Relaxed point defects in NbO3BeLi (P3m1)

Each is one defect in a periodic cell, named by the atoms that it adds and removes. Nearby atoms may have rearranged, and its site needn't be the most stable one. Unless it was free, the lattice is the bulk crystal's, which may come from another functional.

Li in place of one O atom (Be16Li17Nb16O47, charge -1, atomic moments summing to 1.9 μB), loosely relaxed in r2SCAN:
96
Lattice="0 -9.8591 0 -5.6922 -4.9296 -7.4879 5.6922 -4.9296 -7.4879" pbc="T T T"
Nb -0.001 -13.107 -14.967
O -0.001 -14.767 -13.621
Li -1.303 -9.104 -12.897
Be 1.442 -17.261 -12.027
Be -1.472 -17.105 -11.959
Be 0.02 -14.773 -12.015
Be 1.446 -12.364 -12.012
Be -1.407 -12.337 -12.029
Be 0.141 -9.944 -11.725
O 1.413 -15.624 -11.469
O 0.008 -13.146 -11.461
O -1.361 -10.652 -11.495
O 0.002 -8.29 -11.494
O -1.425 -15.585 -11.445
O 1.465 -10.708 -11.421
Li 2.864 -16.421 -10.068
Li -1.437 -13.98 -10.065
Li 1.437 -13.978 -10.07
Li 2.859 -11.508 -10.072
Li -2.9 -16.403 -10.02
Li 0.03 -16.395 -10.041
Li -2.858 -11.551 -10.041
Li 0.005 -11.603 -10.009
Li -1.452 -9.019 -10.046
Li 1.509 -8.995 -10.012
O -2.836 -14.783 -8.87
O 2.809 -14.778 -8.906
O -4.24 -12.302 -8.893
O 4.24 -12.296 -8.904
O -2.836 -9.861 -8.858
O 0.004 -9.868 -8.854
O -4.271 -7.404 -8.873
O -1.417 -7.394 -8.855
O 1.414 -7.396 -8.853
O 4.26 -7.431 -8.89
O -0.004 -14.789 -8.848
O -1.421 -12.336 -8.846
O 1.414 -12.329 -8.85
O 2.84 -9.865 -8.846
Nb -2.878 -13.163 -7.478
Nb -0.002 -13.156 -7.47
Nb 2.872 -13.161 -7.504
Nb -4.276 -10.665 -7.48
Nb -1.424 -10.692 -7.477
Nb 1.422 -10.688 -7.474
Nb 4.275 -10.671 -7.474
Nb -2.853 -8.211 -7.477
Nb 0.001 -8.224 -7.477
Nb 2.84 -8.22 -7.475
Nb -1.427 -5.751 -7.473
Nb 1.424 -5.753 -7.474
Nb 4.259 -5.751 -7.516
Nb -4.297 -5.732 -7.469
O -4.281 -12.315 -6.133
O -1.432 -12.335 -6.138
O 1.435 -12.335 -6.143
O 4.278 -12.318 -6.085
O -2.84 -9.862 -6.136
O -0.002 -9.868 -6.141
O 2.841 -9.863 -6.129
O -4.268 -7.38 -6.117
O -1.417 -7.4 -6.136
O 1.414 -7.398 -6.133
O 4.258 -7.386 -6.133
O -2.856 -4.939 -6.117
O 0 -4.931 -6.128
O 2.849 -4.939 -6.084
Be -1.424 -12.324 -4.524
Be 1.407 -12.318 -4.529
Be -2.839 -9.868 -4.524
Be -0.007 -9.865 -4.521
Be 2.823 -9.835 -4.518
Be -1.419 -7.405 -4.523
Be 1.409 -7.42 -4.519
Be 2.696 -4.968 -4.472
Be -2.806 -4.925 -4.521
Be -0.028 -4.929 -4.518
O -1.424 -10.69 -3.99
O 1.423 -10.682 -3.987
O -2.842 -8.23 -3.987
O 0 -8.225 -3.99
O 2.849 -8.205 -3.983
O -1.417 -5.75 -3.981
O 1.401 -5.763 -3.96
O -2.846 -3.294 -3.977
O 0.002 -3.291 -3.988
O 2.854 -3.292 -3.983
Li -0.011 -11.495 -2.575
Li -1.429 -9.035 -2.586
Li 1.403 -9.041 -2.565
Li -0.005 -6.574 -2.571
Li -1.409 -4.103 -2.572
Li 1.381 -4.085 -2.544
O -0.009 -9.854 -1.398
O -0.003 -4.917 -1.362
Nb -0.003 -8.197 -0.03

Li in place of one O atom (Be16Li17Nb16O47, charge -3), loosely relaxed in r2SCAN:
96
Lattice="0 -9.8591 0 -5.6922 -4.9296 -7.4879 5.6922 -4.9296 -7.4879" pbc="T T T"
O 0 -14.738 -13.609
Li -1.347 -9.085 -12.903
Be 1.442 -17.25 -12.023
Be 0.021 -14.759 -12.015
Be 1.45 -12.36 -12.013
Be -1.417 -12.332 -12.024
Be -1.447 -17.097 -11.945
Be 0.154 -9.945 -11.824
O 1.414 -15.613 -11.469
O 0.009 -13.137 -11.458
O -1.37 -10.656 -11.488
O 0.005 -8.275 -11.486
O -1.419 -15.572 -11.43
O 1.469 -10.704 -11.43
Li 2.859 -16.425 -10.056
Li 1.435 -13.972 -10.06
Li 2.858 -11.516 -10.056
Li -1.429 -9.031 -10.053
Li -2.902 -16.408 -10.006
Li 0.034 -16.392 -10.028
Li -1.438 -13.979 -10.049
Li -2.853 -11.552 -10.025
Li 0.011 -11.582 -10.012
Li 1.481 -9.015 -10.017
O 2.796 -14.787 -8.969
O -2.837 -14.784 -8.884
O -0.007 -14.792 -8.874
O -4.242 -12.284 -8.922
O -1.417 -12.346 -8.869
O 1.428 -12.342 -8.882
O 4.249 -12.286 -8.948
O -2.826 -9.851 -8.878
O 0.008 -9.883 -8.872
O 2.835 -9.874 -8.871
O -4.278 -7.395 -8.888
O -1.419 -7.393 -8.876
O 1.399 -7.408 -8.882
O 4.235 -7.437 -8.927
Nb -2.897 -13.159 -7.481
Nb 0.02 -13.177 -7.478
Nb 2.922 -13.197 -7.522
Nb -1.43 -10.708 -7.482
Nb 1.441 -10.721 -7.479
Nb 4.274 -10.658 -7.476
Nb -4.268 -10.642 -7.482
Nb -2.848 -8.203 -7.481
Nb -0.009 -8.24 -7.482
Nb 2.818 -8.234 -7.481
Nb 5.666 -8.135 -7.482
Nb -1.419 -5.755 -7.477
Nb 1.416 -5.765 -7.48
Nb 4.211 -5.757 -7.516
Nb -4.303 -5.715 -7.458
O 1.466 -12.361 -6.135
O -4.271 -12.286 -6.109
O -1.422 -12.348 -6.131
O 0.006 -9.888 -6.134
O 2.837 -9.87 -6.113
O -2.826 -9.85 -6.125
O -4.262 -7.372 -6.104
O -1.414 -7.399 -6.125
O 1.402 -7.411 -6.115
O 4.227 -7.392 -6.111
O -2.842 -4.936 -6.103
O -0.001 -4.938 -6.113
O 4.289 -12.291 -6.046
O 2.823 -4.954 -6.043
Be -1.419 -12.331 -4.528
Be 1.424 -12.331 -4.533
Be -2.836 -9.865 -4.522
Be -0.004 -9.875 -4.526
Be 2.824 -9.837 -4.513
Be -1.417 -7.407 -4.521
Be 1.404 -7.427 -4.515
Be 2.697 -4.988 -4.458
Be -2.799 -4.923 -4.521
Be -0.024 -4.932 -4.515
O -1.419 -10.694 -3.993
O 1.425 -10.688 -3.983
O -2.838 -8.226 -3.99
O -0.002 -8.236 -3.989
O 2.842 -8.21 -3.97
O -1.414 -5.75 -3.978
O -2.844 -3.294 -3.977
O 0.007 -3.295 -3.987
O 2.857 -3.293 -3.961
O 1.393 -5.772 -3.943
Li -0.018 -11.491 -2.556
Li -1.425 -9.032 -2.57
Li -0.001 -6.565 -2.551
Li -1.415 -4.106 -2.558
Li 1.398 -9.035 -2.543
Li 1.385 -4.076 -2.531
O -0.018 -9.844 -1.395
O -0.002 -4.896 -1.379
Nb -0.002 -8.166 -0.015

Li in place of one O atom (Be16Li17Nb16O47, charge +2, atomic moments summing to 0.4 μB), loosely relaxed in r2SCAN:
96
Lattice="0 -9.8591 0 -5.6922 -4.9296 -7.4879 5.6922 -4.9296 -7.4879" pbc="T T T"
Nb 0.003 -13.153 -14.941
O 0.003 -14.801 -13.615
O 0.002 -9.838 -13.541
Li 0 -18.077 -12.571
Be -1.896 -16.985 -12.063
Be 1.895 -16.986 -12.06
Be 0 -10.41 -12.055
Be 0.001 -14.77 -12.007
Be -1.472 -12.413 -11.988
Be 1.474 -12.413 -11.988
O -1.488 -15.575 -11.455
O 1.488 -15.574 -11.454
O 0.001 -13.182 -11.458
O -1.431 -10.767 -11.453
O 1.432 -10.767 -11.452
Li -2.858 -11.527 -10.068
Li 2.863 -11.526 -10.067
Li -2.899 -16.404 -9.988
Li 0.001 -16.378 -10.029
Li 2.905 -16.403 -9.987
Li -1.44 -13.984 -10.048
Li 1.444 -13.984 -10.047
Li 0.002 -11.575 -9.988
Li -1.48 -9.076 -10.035
Li 1.485 -9.074 -10.036
O -2.855 -14.787 -8.816
O 0.002 -14.789 -8.825
O 2.859 -14.786 -8.814
O -4.263 -12.324 -8.835
O -1.426 -12.336 -8.816
O 1.43 -12.335 -8.816
O 4.268 -12.324 -8.833
O -2.85 -9.864 -8.828
O 0.002 -9.864 -8.839
O 2.854 -9.863 -8.826
O -4.275 -7.392 -8.812
O -1.425 -7.393 -8.835
O 1.431 -7.392 -8.833
O 4.281 -7.392 -8.811
Nb -2.845 -13.15 -7.458
Nb 0.003 -13.149 -7.458
Nb 2.848 -13.148 -7.459
Nb -4.269 -10.679 -7.465
Nb -1.42 -10.678 -7.465
Nb 1.423 -10.678 -7.465
Nb 4.275 -10.678 -7.465
Nb -2.844 -8.217 -7.461
Nb 0.002 -8.218 -7.473
Nb 2.848 -8.216 -7.46
Nb -1.424 -5.75 -7.46
Nb 4.271 -5.751 -7.452
Nb -4.267 -5.75 -7.452
Nb 1.428 -5.75 -7.459
O -4.287 -12.335 -6.061
O -1.42 -12.319 -6.127
O 1.423 -12.319 -6.128
O 4.289 -12.335 -6.062
O -2.839 -9.862 -6.13
O 0.002 -9.855 -6.141
O 2.843 -9.862 -6.132
O -4.268 -7.405 -6.122
O -1.419 -7.394 -6.138
O 1.423 -7.394 -6.139
O 4.273 -7.405 -6.122
O -2.848 -4.929 -6.123
O 0.002 -4.93 -6.133
O 2.851 -4.928 -6.124
Be -1.336 -12.311 -4.501
Be 1.337 -12.312 -4.502
Be -2.77 -9.793 -4.504
Be 0.001 -9.84 -4.516
Be 2.771 -9.794 -4.506
Be -1.399 -7.385 -4.514
Be 1.4 -7.385 -4.515
Be -2.802 -4.953 -4.519
Be 2.803 -4.953 -4.521
Be 0.001 -4.936 -4.513
O -1.404 -10.67 -3.975
O 1.405 -10.671 -3.976
O -2.815 -8.22 -3.968
O 0.001 -8.204 -3.975
O 2.816 -8.221 -3.969
O -1.42 -5.745 -3.974
O 1.421 -5.745 -3.974
O -2.779 -3.257 -3.965
O 0.001 -3.281 -3.966
O 2.78 -3.257 -3.967
Li 0.003 -11.474 -2.559
Li -1.403 -9.022 -2.583
Li 1.408 -9.023 -2.583
Li 0.003 -6.559 -2.593
Li -1.398 -4.099 -2.578
Li 1.403 -4.1 -2.579
O 0.003 -9.867 -1.34
O 0.003 -4.932 -1.335
Nb 0.002 -8.217 -0.023

Li in place of one O atom (Be16Li17Nb16O47, charge -2, atomic moments summing to 1 μB), loosely relaxed in r2SCAN:
96
Lattice="0 -9.8591 0 -5.6922 -4.9296 -7.4879 5.6922 -4.9296 -7.4879" pbc="T T T"
O -0.007 -14.754 -13.617
Li -1.304 -9.129 -12.923
Be 1.449 -17.254 -12.023
Be -1.457 -17.114 -11.961
Be 0.017 -14.769 -12.017
Be 1.444 -12.359 -12.012
Be -1.411 -12.334 -12.028
Be 0.15 -9.936 -11.748
O 1.412 -15.617 -11.471
O 0.007 -13.142 -11.46
O -1.359 -10.651 -11.493
O 0.007 -8.282 -11.485
O -1.423 -15.585 -11.442
O 1.47 -10.703 -11.419
Li 2.855 -16.427 -10.066
Li -1.441 -13.976 -10.059
Li 1.429 -13.978 -10.067
Li 2.861 -11.521 -10.059
Li -2.91 -16.4 -10.008
Li 0.023 -16.396 -10.037
Li 0.013 -11.594 -10.008
Li -2.856 -11.54 -10.036
Li -1.449 -9.018 -10.046
Li 1.5 -9.005 -10.006
O -2.845 -14.776 -8.87
O -0.014 -14.79 -8.863
O 2.788 -14.793 -8.947
O -4.241 -12.281 -8.908
O -1.41 -12.326 -8.865
O 1.427 -12.344 -8.864
O 4.248 -12.313 -8.91
O 0.01 -9.872 -8.863
O 2.84 -9.882 -8.859
O -2.836 -9.841 -8.866
O 4.231 -7.45 -8.925
O -4.292 -7.388 -8.871
O -1.43 -7.387 -8.863
O 1.398 -7.407 -8.867
Nb 0.01 -13.168 -7.475
Nb 2.897 -13.208 -7.518
Nb -5.652 -13.127 -7.505
Nb -2.862 -13.133 -7.479
Nb -1.427 -10.683 -7.48
Nb 1.44 -10.712 -7.476
Nb 4.275 -10.681 -7.475
Nb -4.267 -10.646 -7.479
Nb -2.86 -8.191 -7.476
Nb -0.013 -8.229 -7.479
Nb 2.825 -8.238 -7.48
Nb 5.657 -8.16 -7.484
Nb 1.409 -5.763 -7.481
Nb 4.229 -5.776 -7.544
Nb -1.431 -5.743 -7.472
Nb -4.307 -5.692 -7.437
O 1.46 -12.359 -6.143
O -4.258 -12.294 -6.119
O -1.412 -12.324 -6.13
O 4.303 -12.327 -6.074
O 0.008 -9.875 -6.137
O 2.844 -9.875 -6.122
O -2.835 -9.843 -6.129
O -4.28 -7.365 -6.11
O -1.422 -7.392 -6.13
O 1.404 -7.409 -6.126
O 4.234 -7.391 -6.124
O 2.841 -4.963 -6.073
O -2.846 -4.913 -6.105
O -0.001 -4.933 -6.119
Be -1.416 -12.322 -4.522
Be 1.418 -12.328 -4.535
Be -2.838 -9.863 -4.522
Be -0.005 -9.868 -4.524
Be 2.826 -9.841 -4.518
Be -1.42 -7.404 -4.522
Be 1.406 -7.423 -4.519
Be 2.697 -4.973 -4.472
Be -2.802 -4.916 -4.517
Be -0.025 -4.929 -4.516
O -1.42 -10.687 -3.989
O 1.425 -10.688 -3.987
O -2.842 -8.224 -3.988
O -0.002 -8.228 -3.988
O 2.845 -8.209 -3.978
O 1.399 -5.767 -3.955
O -1.416 -5.749 -3.977
O -2.842 -3.289 -3.972
O 0.008 -3.292 -3.987
O 2.856 -3.297 -3.979
Li -0.008 -11.495 -2.565
Li -1.424 -9.036 -2.577
Li 1.405 -9.036 -2.556
Li -0.007 -6.574 -2.558
Li -1.414 -4.113 -2.566
Li 1.376 -4.076 -2.534
O -0.006 -9.849 -1.395
O -0.01 -4.913 -1.369

Be in place of one O atom (Be17Li16Nb16O47, charge +2), loosely relaxed in r2SCAN:
96
Lattice="0 -9.8591 0 -5.6922 -4.9296 -7.4879 5.6922 -4.9296 -7.4879" pbc="T T T"
Nb 0.003 -13.144 -14.954
O -0.002 -14.795 -13.626
Be -1.298 -9.073 -13.048
Be 1.463 -17.244 -12.044
Be 0.016 -14.787 -12.006
Be -1.412 -12.364 -12.029
Be 1.434 -12.36 -12.009
Be -1.488 -17.123 -11.89
Be 0.094 -9.937 -11.67
O -0.082 -8.317 -11.555
O 1.407 -15.639 -11.477
O -0.001 -13.148 -11.47
O -1.385 -10.615 -11.514
O -1.429 -15.595 -11.442
O 1.437 -10.694 -11.441
Li 2.857 -16.424 -10.098
Li -1.432 -13.976 -10.075
Li 1.446 -13.98 -10.089
Li 2.871 -11.503 -10.098
Li -2.904 -16.393 -10.033
Li 0.04 -16.363 -10.023
Li -2.871 -11.562 -10.041
Li 0.019 -11.625 -10
Li -1.472 -9.007 -10.007
Li 1.546 -9 -10
O 2.848 -14.789 -8.862
O -4.251 -12.322 -8.858
O 4.265 -12.321 -8.866
O 4.278 -7.414 -8.85
O -2.855 -14.793 -8.828
O 0.018 -14.787 -8.817
O -1.42 -12.33 -8.83
O 1.423 -12.325 -8.839
O -2.849 -9.857 -8.837
O 0.014 -9.854 -8.845
O 2.865 -9.865 -8.824
O -4.275 -7.382 -8.83
O -1.416 -7.382 -8.836
O 1.437 -7.382 -8.828
Nb -2.85 -13.151 -7.472
Nb 0.001 -13.144 -7.465
Nb 2.839 -13.14 -7.51
Nb -4.268 -10.684 -7.477
Nb -1.421 -10.673 -7.479
Nb 1.429 -10.676 -7.469
Nb 4.272 -10.688 -7.459
Nb -2.844 -8.211 -7.472
Nb 0.009 -8.208 -7.472
Nb 2.859 -8.217 -7.466
Nb 4.29 -5.751 -7.523
Nb -4.284 -5.746 -7.474
Nb -1.416 -5.749 -7.469
Nb 1.443 -5.747 -7.454
O -4.29 -12.342 -6.164
O -2.85 -9.861 -6.153
O 0.004 -9.855 -6.154
O 4.281 -7.367 -6.152
O 4.281 -12.43 -6.07
O -1.428 -12.322 -6.149
O 1.439 -12.326 -6.149
O 2.856 -9.863 -6.136
O -4.279 -7.372 -6.142
O -1.42 -7.391 -6.147
O 1.438 -7.385 -6.141
O -2.87 -4.932 -6.144
O 0.013 -4.926 -6.137
O 2.969 -4.872 -6.057
Be -1.423 -12.31 -4.526
Be 1.388 -12.3 -4.524
Be -2.836 -9.863 -4.532
Be -0.008 -9.853 -4.529
Be 2.82 -9.838 -4.516
Be -1.422 -7.396 -4.529
Be 1.411 -7.412 -4.52
Be -2.821 -4.918 -4.522
Be -0.032 -4.915 -4.517
Be 2.712 -4.948 -4.404
O -1.429 -10.681 -3.994
O 1.421 -10.676 -3.988
O -2.853 -8.224 -3.992
O 0.001 -8.213 -3.993
O 2.856 -8.202 -3.988
O 1.406 -5.75 -3.96
O -1.429 -5.739 -3.987
O -2.866 -3.286 -3.987
O -0.005 -3.278 -3.986
O 2.845 -3.283 -3.965
Li -0.012 -11.493 -2.612
Li -1.419 -9.04 -2.631
Li 1.405 -9.045 -2.608
Li -0.008 -6.569 -2.61
Li -1.407 -4.104 -2.592
Li 1.363 -4.079 -2.55
O 0.007 -9.865 -1.398
O -0.006 -4.935 -1.338
Nb 0.013 -8.224 -0.053

Be in place of one O atom (Be17Li16Nb16O47, charge -2), loosely relaxed in r2SCAN:
96
Lattice="0 -9.8591 0 -5.6922 -4.9296 -7.4879 5.6922 -4.9296 -7.4879" pbc="T T T"
Nb -0.003 -13.142 -14.956
Nb -0.002 -18.082 -14.947
O 0.002 -14.784 -13.612
O -0.002 -9.861 -13.604
Be -1.418 -17.246 -12.002
Be 1.417 -17.245 -12.004
Be -0.001 -14.791 -11.996
Be -1.437 -12.326 -12.005
Be 1.432 -12.327 -12.005
Be -0.003 -9.861 -11.959
O -1.426 -15.61 -11.462
O 1.425 -15.609 -11.464
O 0 -13.16 -11.464
O -1.437 -10.691 -11.472
O 1.429 -10.685 -11.466
O 0.001 -8.205 -11.471
Li -2.878 -16.384 -10.073
Li 2.881 -16.382 -10.073
Li -1.458 -14.022 -10.062
Li 1.459 -14.021 -10.063
Li -2.807 -11.483 -10.058
Li 2.808 -11.483 -10.056
Li 0 -6.623 -10.052
Li -0.005 -11.85 -10.02
Li -1.716 -8.87 -10.021
Li 1.719 -8.862 -10.023
Be 0.005 -9.861 -9.048
O -1.473 -12.408 -8.866
O 1.474 -12.407 -8.865
O -2.942 -9.858 -8.869
O 2.94 -9.859 -8.867
O 4.282 -7.387 -8.851
O -1.474 -7.31 -8.871
O 1.476 -7.311 -8.871
O -2.871 -14.79 -8.838
O 0.002 -14.785 -8.844
O 2.873 -14.789 -8.84
O -4.285 -12.333 -8.835
O 4.287 -12.334 -8.836
O -4.28 -7.387 -8.848
Nb -2.852 -13.153 -7.463
Nb 2.854 -13.154 -7.464
Nb -0.001 -13.137 -7.469
Nb -4.277 -10.676 -7.465
Nb -1.451 -10.694 -7.533
Nb 1.451 -10.699 -7.523
Nb 4.279 -10.679 -7.465
Nb -2.839 -8.218 -7.473
Nb -0.002 -8.185 -7.534
Nb 2.845 -8.214 -7.471
Nb -4.28 -5.753 -7.463
Nb 4.274 -5.757 -7.463
Nb -1.429 -5.743 -7.466
Nb 1.436 -5.742 -7.466
O 0 -9.856 -6.195
O -1.419 -12.368 -6.128
O 1.42 -12.372 -6.125
O -4.272 -12.323 -6.125
O 4.275 -12.324 -6.125
O -2.881 -9.83 -6.131
O 2.886 -9.83 -6.129
O -4.274 -7.394 -6.126
O -1.464 -7.375 -6.128
O 1.467 -7.375 -6.127
O 4.276 -7.394 -6.125
O -2.858 -4.934 -6.124
O 0.002 -4.933 -6.128
O 2.857 -4.931 -6.123
Be -0.001 -9.856 -4.581
Be -1.421 -12.328 -4.534
Be 1.421 -12.33 -4.533
Be -2.846 -9.852 -4.54
Be 2.845 -9.852 -4.539
Be -1.428 -7.39 -4.533
Be 1.426 -7.39 -4.533
Be -2.844 -4.939 -4.514
Be 0 -4.934 -4.524
Be 2.843 -4.942 -4.516
O -1.421 -10.678 -3.997
O 1.419 -10.679 -3.997
O -2.847 -8.218 -3.971
O -0.002 -8.216 -3.993
O 2.843 -8.22 -3.969
O -1.421 -5.748 -3.975
O 1.417 -5.748 -3.975
O -2.839 -3.282 -3.977
O -0.001 -3.291 -3.963
O 2.839 -3.283 -3.976
Li 0.001 -11.49 -2.601
Li -1.411 -9.023 -2.601
Li 1.413 -9.022 -2.6
Li 0.001 -6.579 -2.586
Li -1.369 -4.111 -2.581
Li 1.371 -4.113 -2.583
O -0.001 -9.859 -1.352
O 0.001 -4.929 -1.352

Be in place of one O atom (Be17Li16Nb16O47, charge -4), loosely relaxed in r2SCAN:
96
Lattice="0 -9.8591 0 -5.6922 -4.9296 -7.4879 5.6922 -4.9296 -7.4879" pbc="T T T"
Nb -0.001 -13.164 -14.957
Nb -0.004 -18.092 -14.943
O -0.002 -14.795 -13.596
O 0.004 -9.873 -13.587
Be -1.411 -17.245 -12.007
Be 1.407 -17.247 -12.007
Be -0.002 -14.793 -11.99
Be -1.445 -12.329 -12.008
Be 1.444 -12.332 -12.009
Be -0.001 -9.869 -11.897
O -1.429 -15.608 -11.456
O 1.425 -15.61 -11.456
O -0.001 -13.16 -11.46
O -1.475 -10.719 -11.509
O 1.476 -10.723 -11.515
O -0.004 -8.168 -11.508
Li -2.866 -16.401 -10.059
Li 2.868 -16.406 -10.058
Li -1.444 -14.008 -10.048
Li 1.448 -14.012 -10.047
Li 0.011 -11.755 -10.016
Li -2.774 -11.471 -10.039
Li 2.781 -11.474 -10.042
Li -1.65 -8.912 -10.021
Li 1.656 -8.926 -10.015
Li 0.004 -6.657 -10.032
Be -0.002 -9.85 -8.998
O -2.879 -14.796 -8.854
O 0 -14.782 -8.852
O 2.882 -14.798 -8.86
O -1.476 -12.414 -8.883
O 1.481 -12.418 -8.885
O -2.945 -9.859 -8.882
O 2.953 -9.857 -8.889
O -4.283 -7.398 -8.851
O 4.286 -7.396 -8.855
O -1.477 -7.311 -8.878
O 1.479 -7.306 -8.879
O -4.292 -12.343 -8.845
O 4.296 -12.343 -8.848
Nb 2.859 -13.151 -7.469
Nb -2.853 -13.148 -7.469
Nb -0.001 -13.12 -7.469
Nb -4.274 -10.689 -7.468
Nb -1.413 -10.673 -7.523
Nb 1.409 -10.67 -7.536
Nb 4.27 -10.69 -7.47
Nb -2.833 -8.227 -7.469
Nb -0.003 -8.216 -7.514
Nb 2.83 -8.224 -7.47
Nb -4.271 -5.77 -7.457
Nb 4.274 -5.761 -7.458
Nb -1.43 -5.741 -7.468
Nb 1.428 -5.734 -7.468
O -1.423 -12.361 -6.107
O 1.424 -12.363 -6.108
O -4.274 -12.331 -6.122
O 4.278 -12.328 -6.121
O -0.001 -9.855 -6.128
O -2.881 -9.84 -6.109
O 2.88 -9.838 -6.11
O -4.275 -7.416 -6.126
O -1.462 -7.373 -6.106
O 1.462 -7.37 -6.106
O 4.276 -7.409 -6.124
O -2.851 -4.93 -6.122
O 0 -4.921 -6.121
O 2.855 -4.932 -6.116
Be -1.427 -12.333 -4.527
Be 1.424 -12.332 -4.53
Be -2.846 -9.86 -4.529
Be -0.001 -9.863 -4.543
Be 2.843 -9.857 -4.532
Be -1.426 -7.395 -4.522
Be 1.426 -7.392 -4.523
Be -2.843 -4.956 -4.522
Be 2.841 -4.955 -4.52
Be -0.001 -4.935 -4.521
O -1.423 -10.688 -3.966
O 1.42 -10.687 -3.965
O -2.839 -8.229 -3.963
O -0.001 -8.217 -3.963
O 2.838 -8.227 -3.962
O -1.412 -5.751 -3.974
O 1.409 -5.749 -3.97
O -2.847 -3.29 -3.971
O -0.002 -3.295 -3.953
O 2.844 -3.289 -3.969
Li 0.001 -11.505 -2.583
Li -1.422 -9.031 -2.579
Li 1.423 -9.027 -2.581
Li 0.002 -6.579 -2.572
Li -1.384 -4.12 -2.572
Li 1.388 -4.122 -2.574
O 0.004 -9.87 -1.354
O 0.002 -4.94 -1.377

Be in place of one O atom (Be17Li16Nb16O47, charge +1, atomic moments summing to 0.9 μB), loosely relaxed in r2SCAN:
96
Lattice="0 -9.8591 0 -5.6922 -4.9296 -7.4879 5.6922 -4.9296 -7.4879" pbc="T T T"
O 0.002 -14.794 -13.626
Be -1.336 -9.029 -13.081
Be 1.455 -17.245 -12.04
Be 0.016 -14.78 -12.009
Be -1.413 -12.356 -12.025
Be 1.439 -12.358 -12.02
Be -1.484 -17.119 -11.879
Be 0.092 -9.941 -11.779
O -0.084 -8.3 -11.551
O 1.407 -15.635 -11.472
O 0.002 -13.146 -11.471
O 1.437 -10.695 -11.457
O -1.397 -10.632 -11.504
O -1.427 -15.584 -11.439
Li 2.872 -16.419 -10.073
Li -1.428 -13.976 -10.073
Li 1.448 -13.973 -10.086
Li 2.872 -11.501 -10.098
Li -2.902 -16.395 -10.022
Li 0.049 -16.361 -10.019
Li -2.868 -11.57 -10.03
Li 0.014 -11.595 -10.019
Li -1.445 -9.025 -10.016
Li 1.526 -9.014 -10.015
O -2.817 -14.782 -8.86
O 2.848 -14.783 -8.862
O -4.245 -12.328 -8.859
O 1.41 -12.313 -8.856
O 4.259 -12.307 -8.88
O -4.262 -7.421 -8.865
O 0.026 -14.787 -8.826
O -1.42 -12.332 -8.835
O -2.84 -9.871 -8.847
O 0.011 -9.855 -8.844
O 2.861 -9.856 -8.825
O -1.4 -7.391 -8.847
O 1.442 -7.38 -8.83
O 4.283 -7.414 -8.847
Nb -2.863 -13.166 -7.477
Nb 0 -13.145 -7.467
Nb 2.822 -13.121 -7.521
Nb 5.67 -13.149 -7.505
Nb -4.268 -10.69 -7.477
Nb -1.424 -10.683 -7.474
Nb 1.421 -10.674 -7.472
Nb 4.274 -10.682 -7.466
Nb -5.679 -8.208 -7.474
Nb -2.835 -8.222 -7.478
Nb 0.011 -8.212 -7.471
Nb 2.864 -8.206 -7.466
Nb -4.263 -5.767 -7.517
Nb -1.414 -5.754 -7.473
Nb 1.448 -5.736 -7.456
Nb 4.293 -5.726 -7.48
O -4.292 -12.342 -6.153
O 4.243 -12.391 -6.057
O -1.432 -12.332 -6.145
O 1.426 -12.318 -6.142
O -2.846 -9.869 -6.144
O 0.002 -9.857 -6.146
O 2.855 -9.858 -6.136
O -4.262 -7.387 -6.142
O -1.411 -7.396 -6.145
O 1.44 -7.38 -6.136
O 4.288 -7.37 -6.143
O -2.86 -4.947 -6.146
O 0.016 -4.928 -6.134
O 2.938 -4.852 -6.042
Be -1.427 -12.318 -4.524
Be 1.388 -12.303 -4.517
Be -2.836 -9.865 -4.527
Be -0.007 -9.857 -4.521
Be 2.822 -9.834 -4.514
Be -1.42 -7.4 -4.527
Be 1.412 -7.411 -4.516
Be -2.824 -4.927 -4.534
Be -0.031 -4.923 -4.515
Be 2.722 -4.957 -4.396
O -1.428 -10.686 -3.989
O 1.421 -10.676 -3.984
O -2.848 -8.226 -3.99
O 0.002 -8.217 -3.989
O 2.853 -8.202 -3.987
O 1.403 -5.756 -3.955
O -1.428 -5.745 -3.988
O -2.868 -3.291 -3.986
O -0.008 -3.284 -3.983
O 2.844 -3.283 -3.956
Li -0.023 -11.496 -2.591
Li -1.421 -9.039 -2.609
Li 1.403 -9.039 -2.584
Li -0.003 -6.58 -2.589
Li -1.407 -4.104 -2.583
Li 1.369 -4.089 -2.545
O -0.006 -9.858 -1.387
O -0.003 -4.939 -1.343
